Relaxed structures: I-43d Bi4Ge3O12(110) on F-43m CdS(110)

2 cells of Bi4Ge3O12(110) on 6 of CdS(110), with [001] along [1-1-1]; the film is strained by −3.0% and −3.0% in the plane and +2.0% along its normal. The learned potential PET-MAD placed the film on the substrate, for up to three pairs of terminations. DFT then relaxed up to 6 Å on each side of the interface, with the rest of the substrate held and the rest of the film rigid, and the same atoms of each slab alone.

The strained slab of I-43d Bi4Ge3O12(110) alone (40 Bi, 30 Ge and 120 O atoms), relaxed in r2SCAN+rVV10:
190
Lattice="8.2902 5.862 0 -8.2902 11.7241 0 0 0 32" pbc="T T F"
Bi 0.407 1.317 7.139
Bi 0.407 10.11 7.139
O 2.05 2.646 7.277
O 6.587 4.957 7.346
O 3.913 6.642 7.261
O -1.704 7.887 7.346
O -4.377 9.573 7.261
O 2.05 11.439 7.277
O -3.34 5.074 7.649
O -3.34 13.868 7.65
Bi -1.368 5.8 7.817
O 1.871 8.608 7.794
O -6.418 11.54 7.794
Bi -1.368 14.594 7.817
Ge 2.392 6.987 7.864
O 6.608 7.989 7.948
Ge -5.898 9.918 7.864
O -1.682 10.919 7.949
Ge 3.452 2.673 8.343
Ge 3.452 11.465 8.343
O 1.18 6.032 8.577
O 1.18 14.825 8.577
Bi 5.326 5.79 8.777
Bi -2.964 8.721 8.777
O 3.63 4.343 8.885
O -4.66 7.274 8.885
O 0.412 1.631 9.276
O 0.412 10.424 9.275
Ge -1.058 2.65 9.488
Ge -1.058 11.442 9.488
O -0.627 4.324 9.579
O -0.628 13.116 9.579
O -1.873 6.718 9.745
O -1.873 15.511 9.745
O 3.213 10.561 9.874
O -5.077 13.493 9.874
Bi 1.647 4.749 10.356
Bi 1.646 13.542 10.356
Bi 1.7 9.099 10.484
Bi -6.59 12.031 10.484
O 3.103 6.367 10.685
O -5.187 9.297 10.685
O 6.354 8.182 10.963
O -1.936 11.112 10.963
Ge -1.035 6.979 11.265
Ge -1.035 15.772 11.265
O 7.677 5.733 11.396
O -0.613 8.664 11.396
O 0.49 6.184 11.535
O 0.49 14.977 11.535
Bi 5.069 10.251 11.586
Bi -3.221 13.182 11.586
O 1.138 1.791 11.945
O 3.505 8.751 11.945
O 1.138 10.584 11.945
O -4.785 11.682 11.945
Ge 3.64 7.017 12.218
Ge -4.65 9.948 12.218
O -2.128 6.38 12.491
O -2.128 15.173 12.491
O 5.188 6.334 12.633
O -3.102 9.265 12.633
O 1.817 4.281 12.894
Bi 7.133 7.266 12.858
Bi -1.157 10.197 12.858
O 1.817 13.074 12.894
O 3.806 11.213 13.083
O -4.485 14.144 13.083
Ge 2.074 2.583 13.184
Ge 2.074 11.376 13.184
O 5.776 9.257 13.464
O -2.514 12.188 13.464
O 2.705 6.836 13.7
O -5.585 9.767 13.7
Bi 4.967 4.337 14.13
Bi 0.821 5.802 14.094
Bi -3.323 7.268 14.13
Bi 0.82 14.595 14.094
O 6.849 5.375 14.521
O -1.441 8.306 14.521
O 1.634 1.931 14.756
O 1.634 10.725 14.756
Ge -2.074 4.046 15.036
Ge -2.074 12.839 15.036
O -0.343 3.884 15.139
O -0.343 12.677 15.139
O -2.326 5.744 15.327
O -2.326 14.537 15.327
Bi 2.982 8.731 15.364
Bi -5.308 11.662 15.364
O 1.038 7.798 15.591
O -7.252 10.729 15.591
O 2.016 4.918 15.733
O 2.016 13.711 15.733
Ge 7.769 5.532 16.002
Ge -0.521 8.463 16.002
O 5.263 9.114 16.27
O -3.028 12.045 16.27
O -0.625 1.36 16.416
O -0.625 10.153 16.416
Bi 0.904 2.884 16.633
Bi 0.904 11.677 16.633
O 4.612 4.736 16.673
O -3.679 7.667 16.673
O 3.518 7.224 16.858
O -4.772 10.156 16.858
Ge 3.093 5.539 16.964
Ge -5.197 8.47 16.964
O 2.329 9.738 17.241
O -5.962 12.669 17.241
O -0.982 7.659 17.487
O -0.982 16.452 17.487
Bi -2.577 6.216 17.875
Bi 5.711 7.686 17.9
Bi -2.579 10.618 17.9
Bi -2.577 15.009 17.875
O -0.979 3.261 18.289
O -0.979 12.054 18.289
O 2.332 5.346 18.537
O 2.332 14.139 18.537
Ge 3.091 9.934 18.812
Ge -5.199 12.865 18.812
O 3.514 2.827 18.916
O 3.514 11.62 18.916
Bi 0.903 7.281 19.139
O 4.613 9.136 19.102
O -3.677 12.068 19.102
Bi 0.903 16.074 19.139
O -0.623 5.754 19.358
O -0.623 14.547 19.358
O 5.267 4.713 19.507
O -3.023 7.644 19.507
Ge -0.517 4.064 19.774
Ge -0.517 12.857 19.774
O 1.078 3.37 20.058
O 2.035 9.312 20.051
O -6.255 12.243 20.051
O 1.078 12.163 20.058
Bi 3.021 4.339 20.416
Bi 3.021 13.132 20.416
O 5.956 7.238 20.465
O -2.334 10.169 20.465
O -0.363 8.308 20.605
O -0.363 17.101 20.605
Ge 6.197 5.534 20.737
Ge -2.093 8.465 20.737
O 1.505 6.237 21.044
O 1.505 15.03 21.044
O -1.318 3.79 21.296
O -1.318 12.583 21.296
Bi 0.814 1.548 21.514
Bi 0.814 10.341 21.514
Bi 4.98 8.808 21.648
Bi -3.31 11.739 21.648
O 2.699 2.491 22.13
O 2.699 11.284 22.13
O 5.684 4.829 22.26
O -2.606 7.76 22.26
O 3.824 6.8 22.434
O -4.466 9.731 22.434
Ge 2.105 6.958 22.517
Ge -6.185 9.889 22.517
O 1.643 8.688 22.727
O -6.647 11.619 22.727
O -3.034 4.933 23.131
O -3.034 13.726 23.131
Bi -1.086 6.049 23.245
Bi -1.086 14.842 23.245
O 6.038 7.95 23.438
O -2.252 10.881 23.438
Ge 3.624 11.195 23.667
Ge -4.666 14.126 23.667
O 1.381 6.553 24.047
O 1.381 15.347 24.047
O 0.413 1.885 24.171
Ge -0.96 2.893 24.186
Bi 4.98 5.607 24.193
Bi -3.31 8.538 24.193
O 0.413 10.679 24.171
Ge -0.96 11.686 24.186
O 3.631 3.995 24.349
O -4.659 6.926 24.349
O -1.447 7.532 24.663
O 3.12 9.892 24.74
O -5.171 12.823 24.74
O -1.447 16.325 24.663
O -0.77 4.439 24.787
O -0.77 13.232 24.787
Bi 1.31 8.796 24.862
Bi -6.98 11.727 24.862

The interface (40 Bi, 66 Cd, 30 Ge, 120 O and 66 S atoms), relaxed in r2SCAN+rVV10:
322
Lattice="8.2902 5.862 0 -8.2902 11.7241 0 0 0 56" pbc="T T F"
S 2.08 1.59 7.229
S -2.065 7.452 7.229
S 2.08 7.452 7.229
S 6.225 7.452 7.229
S -2.065 13.314 7.229
S 2.08 13.314 7.229
Cd 0.007 0.443 7.878
Cd -4.138 6.305 7.878
Cd 0.007 6.305 7.878
Cd 4.152 6.305 7.878
Cd -4.138 12.167 7.878
Cd 0.007 12.167 7.878
Cd -2.067 2.965 9.326
Cd 2.078 2.965 9.326
Cd -6.213 8.827 9.326
Cd -2.067 8.827 9.326
Cd 2.078 8.827 9.326
Cd -2.067 14.689 9.326
S 0.005 4.418 9.495
S 4.151 4.418 9.495
S -4.14 10.28 9.495
S 0.005 10.28 9.495
S 4.151 10.28 9.495
S 0.005 16.142 9.495
S 2.076 1.511 11.467
S -2.069 7.373 11.467
S 2.076 7.373 11.467
S 6.221 7.373 11.467
S -2.069 13.235 11.467
S 2.076 13.235 11.467
Cd 0.003 0.048 11.561
Cd -4.142 5.91 11.561
Cd 0.003 5.91 11.561
Cd 4.149 5.91 11.561
Cd -4.142 11.772 11.561
Cd 0.003 11.772 11.561
Cd -2.073 2.931 13.571
Cd 2.073 2.931 13.571
S 0 4.397 13.571
S 4.145 4.396 13.571
Cd -6.218 8.793 13.571
Cd -2.072 8.793 13.571
Cd 2.073 8.793 13.571
S -4.145 10.259 13.571
S 0 10.258 13.571
S 4.145 10.259 13.571
Cd -2.073 14.655 13.571
S 0 16.121 13.571
Cd 0 0 15.644
S 2.073 1.466 15.644
Cd -4.145 5.862 15.644
Cd 0 5.862 15.644
Cd 4.145 5.862 15.644
S -2.073 7.328 15.644
S 2.073 7.328 15.644
S 6.218 7.327 15.644
Cd -4.145 11.724 15.644
Cd 0 11.724 15.644
S -2.073 13.19 15.644
S 2.072 13.19 15.644
Cd -2.073 2.931 17.716
Cd 2.073 2.931 17.716
S 0 4.397 17.716
S 4.145 4.396 17.716
Cd -6.218 8.793 17.716
Cd -2.072 8.793 17.716
Cd 2.073 8.793 17.716
S -4.145 10.259 17.716
S 0 10.258 17.716
S 4.145 10.259 17.716
Cd -2.073 14.655 17.716
S 0 16.121 17.716
Cd 0 0 19.789
S 2.073 1.466 19.789
Cd -4.145 5.862 19.789
Cd 0 5.862 19.789
Cd 4.145 5.862 19.789
S -2.073 7.328 19.789
S 2.073 7.328 19.789
S 6.218 7.327 19.789
Cd -4.145 11.724 19.789
Cd 0 11.724 19.789
S -2.073 13.19 19.789
S 2.072 13.19 19.789
Cd -2.073 2.931 21.861
Cd 2.073 2.931 21.861
S 0 4.397 21.861
S 4.145 4.396 21.861
Cd -6.218 8.793 21.861
Cd -2.072 8.793 21.861
Cd 2.073 8.793 21.861
S -4.145 10.259 21.861
S 0 10.258 21.861
S 4.145 10.259 21.861
Cd -2.073 14.655 21.861
S 0 16.121 21.861
S -2.02 13.112 23.838
Cd 0.074 0.094 23.851
Cd -0.042 5.861 23.942
Cd 4.149 5.977 23.851
S -2.112 7.336 23.926
S 2.014 7.323 23.939
S 6.269 7.379 23.938
Cd -4.137 11.716 23.899
Cd 4.094 11.757 23.871
S 2.149 1.555 24.006
Cd 0.053 11.593 24.04
S 2.024 13.217 24.008
S 3.949 9.938 25.692
Cd -1.95 14.851 25.667
S 4.264 4.526 25.95
S -4.247 10.126 25.927
Cd -1.995 3.096 25.987
Cd 2.135 3.155 26.018
Cd -2.045 8.844 26.026
S 0.094 16.272 25.956
S 0.072 4.542 26.12
Cd 1.829 8.501 26.228
S -0.003 10.257 26.195
Cd 1.905 14.54 26.24
Cd 3.562 11.774 27.209
Cd -4.303 12.131 27.308
S -2.334 6.799 27.531
S -2.082 13.201 27.56
Cd 0.094 0.488 27.748
Cd 4.407 6.351 27.67
S 6.355 7.714 28.128
S 2.25 1.854 28.238
S 2.174 7.154 28.351
S 1.996 13.18 28.368
Cd 0.108 5.649 28.495
Cd -0.143 11.789 28.511
O -7.745 11.008 29.52
O 0.106 9.947 29.612
Bi -2.673 14.56 29.896
O -1.299 4.553 29.967
Bi -2.692 6.429 30.066
O -0.6 7.076 30.175
O -1.286 12.881 30.306
O 6.041 5.717 30.442
Ge -0.71 8.8 30.576
O -2.501 8.676 30.736
O 4.535 9.72 30.806
Ge -0.618 16.864 30.775
Bi 2.481 9.201 31.071
Bi -5.887 12.209 31.058
O -3.695 13.065 31.187
Ge -2.067 3.713 31.299
O -1.118 15.272 31.347
O 3.955 4.301 31.68
O -4.505 7.295 31.732
Ge -2.116 12.399 31.75
O 6.586 7.964 31.877
Bi 4.936 6.312 32.14
O 0.22 8.789 32.098
O -1.986 10.724 32.102
O -7.937 11.765 32.065
O 1.934 2.173 32.22
O 1.09 4.745 32.208
O 2.141 10.791 32.436
O 0.9 13.21 32.373
Ge 2.52 3.831 32.551
Bi -3.559 9.2 32.554
Ge 2.454 12.521 32.636
O -1.898 4.739 32.753
O 3.156 8.197 32.87
O -5.1 11.291 32.898
O -1.775 13.159 33.286
Bi -0.178 5.911 33.433
Bi -0.102 1.621 33.55
Bi -0.189 14.659 33.481
Bi -0.075 10.345 33.587
O 6.419 6.062 33.895
O -1.824 8.9 33.982
O 2.976 3.7 34.255
O 3.054 12.489 34.306
O -6.143 9.255 34.447
Ge 2.428 8.019 34.46
Ge -5.877 10.973 34.46
O 2 6.342 34.572
O 0.928 8.86 34.787
Bi 4.595 10.714 34.776
O -7.396 11.776 34.769
Bi -3.693 13.649 34.789
O -2.186 15.218 34.931
O -2.157 6.36 34.995
O 0.145 4.469 35.071
O 0.243 13.34 35.223
Ge 6.022 5.158 35.4
Ge -2.281 8.028 35.451
O 3.484 8.676 35.688
O -4.806 11.607 35.688
O 4.459 5.791 35.829
O -3.832 8.722 35.829
O -0.46 1.982 36.09
Bi 2.514 4.859 36.054
O -0.46 10.775 36.09
Bi 2.514 13.652 36.054
O -2.449 3.843 36.28
O -2.449 12.636 36.28
Ge -0.718 3.68 36.381
Ge -0.718 12.473 36.381
O 3.87 2.868 36.661
O 3.87 11.661 36.661
O 6.941 5.289 36.897
O -1.349 8.22 36.897
Bi 0.536 0.461 37.291
Bi 4.679 7.788 37.327
Bi 0.536 9.254 37.291
Bi -3.611 10.719 37.327
O 2.798 6.751 37.718
O -5.493 9.682 37.718
O -0.277 4.332 37.953
O -0.277 13.124 37.953
Ge 3.43 11.01 38.233
Ge -4.86 13.941 38.233
O 1.699 2.379 38.336
O 1.699 11.172 38.336
O 3.683 9.312 38.524
O -4.608 12.243 38.524
Bi -1.626 6.325 38.561
Bi -1.625 15.118 38.561
O 0.318 7.258 38.788
O 0.318 16.051 38.788
O -0.659 1.345 38.93
O -0.659 10.138 38.93
Ge 1.877 6.593 39.199
Ge -6.413 9.524 39.199
O -3.906 5.942 39.467
O -3.906 14.735 39.467
O 1.981 4.903 39.613
O 1.981 13.696 39.613
Bi 0.452 3.379 39.83
Bi 0.452 12.172 39.83
O 5.035 7.389 39.87
O -3.255 10.32 39.87
O 6.128 4.901 40.055
O -2.162 7.832 40.055
Ge 6.553 6.586 40.161
Ge -1.737 9.517 40.161
O -0.972 5.318 40.438
O -0.972 14.111 40.438
O 2.338 7.397 40.683
O -5.952 10.328 40.683
Bi 3.935 4.439 41.097
Bi -4.355 7.37 41.097
Bi 3.933 8.84 41.071
Bi -4.357 11.771 41.071
O 2.335 3.002 41.486
O 2.335 11.795 41.486
O 7.314 6.779 41.734
O -0.976 9.71 41.734
Ge -1.735 5.122 42.009
Ge -1.735 13.915 42.009
O -2.157 3.436 42.112
O -2.157 12.229 42.112
O -3.257 5.92 42.298
Bi 0.453 7.775 42.336
O -3.257 14.713 42.298
Bi 0.453 16.568 42.336
O 1.979 9.303 42.555
O -6.311 12.233 42.555
O 4.379 7.412 42.704
O -3.911 10.343 42.704
Ge 1.873 2.199 42.971
Ge 1.873 10.992 42.971
O -0.675 5.789 43.223
O -0.675 14.582 43.223
O 0.328 2.859 43.391
O 0.327 11.652 43.391
O 3.801 4.902 43.595
O -4.489 7.833 43.595
Bi 6.68 7.797 43.612
Bi -1.61 10.728 43.612
O 1.729 6.757 43.743
O -6.561 9.688 43.743
Ge 3.439 6.58 43.916
Ge -4.851 9.511 43.916
O 7.92 5.765 44.211
O -0.371 8.696 44.211
O 2.812 2.279 44.473
O 2.812 11.072 44.473
Bi -3.473 6.27 44.751
Bi -3.473 15.063 44.751
Bi 0.561 4.898 44.911
Bi 0.561 13.691 44.911
O -1.425 4.057 45.175
O -1.425 12.85 45.175
O 3.812 7.142 45.552
O -4.478 10.073 45.552
Ge -0.561 8.1 45.87
Ge -0.561 16.893 45.87
O 5.983 5.008 46.123
O -2.308 7.939 46.123
Bi 2.52 9.469 46.107
Bi -5.77 12.4 46.107
O 0.066 6.528 46.17
O 0.066 15.321 46.17
O 3.477 4.276 46.267
O -4.814 7.207 46.267
O 4.534 10.25 46.297
O -3.756 13.181 46.297
Ge -2.221 3.715 46.709
Ge -2.221 12.508 46.709
O 0.295 0.461 46.891
O 6.286 7.798 46.9
O 0.295 9.254 46.891
O -2.005 10.729 46.9
O 0.838 3.57 47.022
O 0.838 12.363 47.022
Bi 4.464 5.989 47.292
Bi -3.826 8.92 47.292
Ge 2.521 3.582 47.64
Ge 2.521 12.375 47.64
O 2.51 1.839 47.914
O 2.51 10.632 47.914
Bi -0.319 2.246 48.261
O -1.531 4.077 48.251
Bi -0.319 11.039 48.261
O -1.531 12.87 48.251
O 3.056 4.755 48.759
O -5.234 7.686 48.759

The strained slab of I-43d Bi4Ge3O12(110) alone (40 Bi, 30 Ge and 120 O atoms), relaxed in r2SCAN+rVV10:
190
Lattice="8.2902 5.862 0 -8.2902 11.7241 0 0 0 33.6" pbc="T T F"
O -0.638 7.29 7.113
O -7.556 11.123 7.395
Bi -2.571 6.464 7.622
O 0.467 9.966 7.664
O -1.679 12.965 7.871
Bi -2.914 14.765 7.914
O 6.076 5.797 8.103
Ge -0.515 8.663 8.183
Ge -0.596 16.92 8.457
O -2.27 8.367 8.661
O 4.486 10.035 8.688
O -1.369 5.234 8.814
Bi 2.412 9.206 8.795
Bi -6.002 12.172 8.852
O -1.228 15.366 9.094
O 3.951 4.292 9.32
O -4.318 7.029 9.305
O -3.781 13.326 9.323
Ge -2.227 12.399 9.411
Ge -2.293 3.873 9.494
O 6.466 8.046 9.463
O -2.228 10.683 9.652
O 0.3 8.487 9.817
O -8 11.816 9.842
Bi 4.996 6.403 9.855
O 1.179 13.428 9.927
O 1.849 2.199 10.014
O 1.209 4.828 9.987
O 2.057 10.764 10.182
Ge 2.565 3.808 10.289
Bi -3.544 9.071 10.257
Ge 2.567 12.472 10.266
O 3.255 8.223 10.642
O -5.216 11.156 10.589
O -1.577 12.953 10.955
O -1.864 4.211 11.174
Bi -0.189 5.827 11.2
Bi -0.116 10.225 11.217
Bi -0.123 14.569 11.166
Bi -0.141 1.694 11.324
O 6.398 6.104 11.635
O -1.854 8.844 11.69
O 3.173 12.657 11.919
O 3.109 3.747 11.966
Ge 2.447 8.023 12.183
Ge -5.907 11.001 12.213
O 1.914 6.38 12.352
O -6.294 9.324 12.354
O 0.971 8.927 12.493
Bi 4.586 10.678 12.541
O -7.356 11.925 12.509
Bi -3.654 13.652 12.517
O -2.145 15.214 12.632
O -2.15 6.334 12.776
O 0.26 4.444 12.873
O 0.277 13.27 12.923
Ge 6.028 5.152 13.124
Ge -2.288 7.998 13.197
O 3.493 8.67 13.421
O -4.797 11.601 13.421
O 4.467 5.785 13.562
O -3.823 8.717 13.562
O -0.452 1.976 13.823
Bi 2.523 4.854 13.787
O -0.452 10.769 13.823
Bi 2.522 13.647 13.787
O -2.441 3.838 14.012
O -2.441 12.631 14.012
Ge -0.709 3.674 14.114
Ge -0.709 12.467 14.114
O 3.879 2.862 14.394
O 3.879 11.655 14.394
O 6.95 5.283 14.629
O -1.34 8.214 14.629
Bi 0.545 0.455 15.024
Bi 0.545 9.248 15.024
Bi 4.688 7.782 15.059
Bi -3.602 10.713 15.059
O 2.806 6.745 15.45
O -5.484 9.676 15.45
O -0.268 4.326 15.685
O -0.269 13.119 15.685
Ge 3.439 11.005 15.966
Ge -4.851 13.936 15.966
O 1.708 2.373 16.068
O 1.708 11.166 16.068
Bi -1.617 6.319 16.294
O 3.691 9.306 16.257
O -4.599 12.237 16.257
Bi -1.617 15.112 16.294
O 0.327 7.253 16.521
O 0.327 16.046 16.521
O -0.651 1.34 16.663
O -0.651 10.133 16.663
Ge 1.886 6.587 16.931
Ge -6.404 9.518 16.931
O -3.897 5.937 17.2
O -3.897 14.73 17.2
O 1.99 4.898 17.345
O 1.99 13.691 17.345
Bi 0.461 3.373 17.563
O 5.044 7.384 17.603
O -3.247 10.315 17.603
Bi 0.461 12.166 17.563
O 6.137 4.895 17.788
O -2.153 7.826 17.788
Ge 6.562 6.581 17.894
Ge -1.728 9.512 17.894
O -0.963 5.312 18.17
O -0.963 14.105 18.17
O 2.347 7.391 18.416
O -5.943 10.322 18.416
Bi 3.944 4.433 18.83
Bi -4.346 7.364 18.83
Bi 3.942 8.834 18.804
Bi -4.348 11.765 18.804
O 2.344 2.996 19.219
O 2.344 11.79 19.219
O 7.323 6.773 19.466
O -0.967 9.704 19.466
Ge -1.726 5.116 19.741
Ge -1.726 13.909 19.741
O -2.149 3.431 19.845
O -2.149 12.224 19.845
O -3.248 5.914 20.031
O -3.248 14.707 20.031
Bi 0.462 7.77 20.069
Bi 0.462 16.563 20.069
O 1.988 9.297 20.288
O -6.302 12.228 20.288
O 4.388 7.407 20.436
O -3.902 10.338 20.436
Ge 1.882 2.193 20.704
Ge 1.882 10.986 20.704
O -0.666 5.783 20.956
O -0.666 14.576 20.956
O 0.336 2.854 21.123
O 0.336 11.647 21.123
O 3.81 4.896 21.328
O -4.481 7.827 21.328
Bi 6.689 7.792 21.344
Bi -1.601 10.723 21.344
O 1.738 6.751 21.476
O -6.552 9.682 21.476
Ge 3.448 6.574 21.649
Ge -4.843 9.505 21.649
O 7.929 5.76 21.944
O -0.362 8.691 21.944
O 2.821 2.274 22.206
O 2.821 11.067 22.206
Bi -3.464 6.264 22.484
Bi -3.464 15.057 22.484
Bi 0.57 4.893 22.644
Bi 0.57 13.686 22.644
O -1.416 4.052 22.907
O -1.416 12.845 22.907
O 3.821 7.136 23.285
O -4.469 10.067 23.285
Ge -0.552 8.095 23.603
Ge -0.552 16.888 23.603
Bi 2.529 9.463 23.84
Bi -5.762 12.394 23.84
O 5.991 5.002 23.856
O 0.075 6.523 23.903
O -2.299 7.933 23.856
O 0.075 15.316 23.903
O 3.486 4.271 24
O -4.805 7.202 24
O 4.543 10.245 24.03
O -3.747 13.176 24.03
Ge -2.212 3.709 24.442
Ge -2.212 12.502 24.442
O 0.304 0.456 24.624
O 6.294 7.792 24.633
O 0.304 9.249 24.624
O -1.996 10.723 24.633
O 0.847 3.564 24.755
O 0.847 12.357 24.755
Bi 4.473 5.984 25.024
Bi -3.817 8.915 25.024
Ge 2.529 3.576 25.372
Ge 2.529 12.369 25.372
O 2.519 1.833 25.646
O 2.519 10.626 25.646
Bi -0.31 2.241 25.994
O -1.522 4.071 25.984
Bi -0.31 11.034 25.994
O -1.522 12.864 25.984
O 3.065 4.749 26.492
O -5.225 7.68 26.492
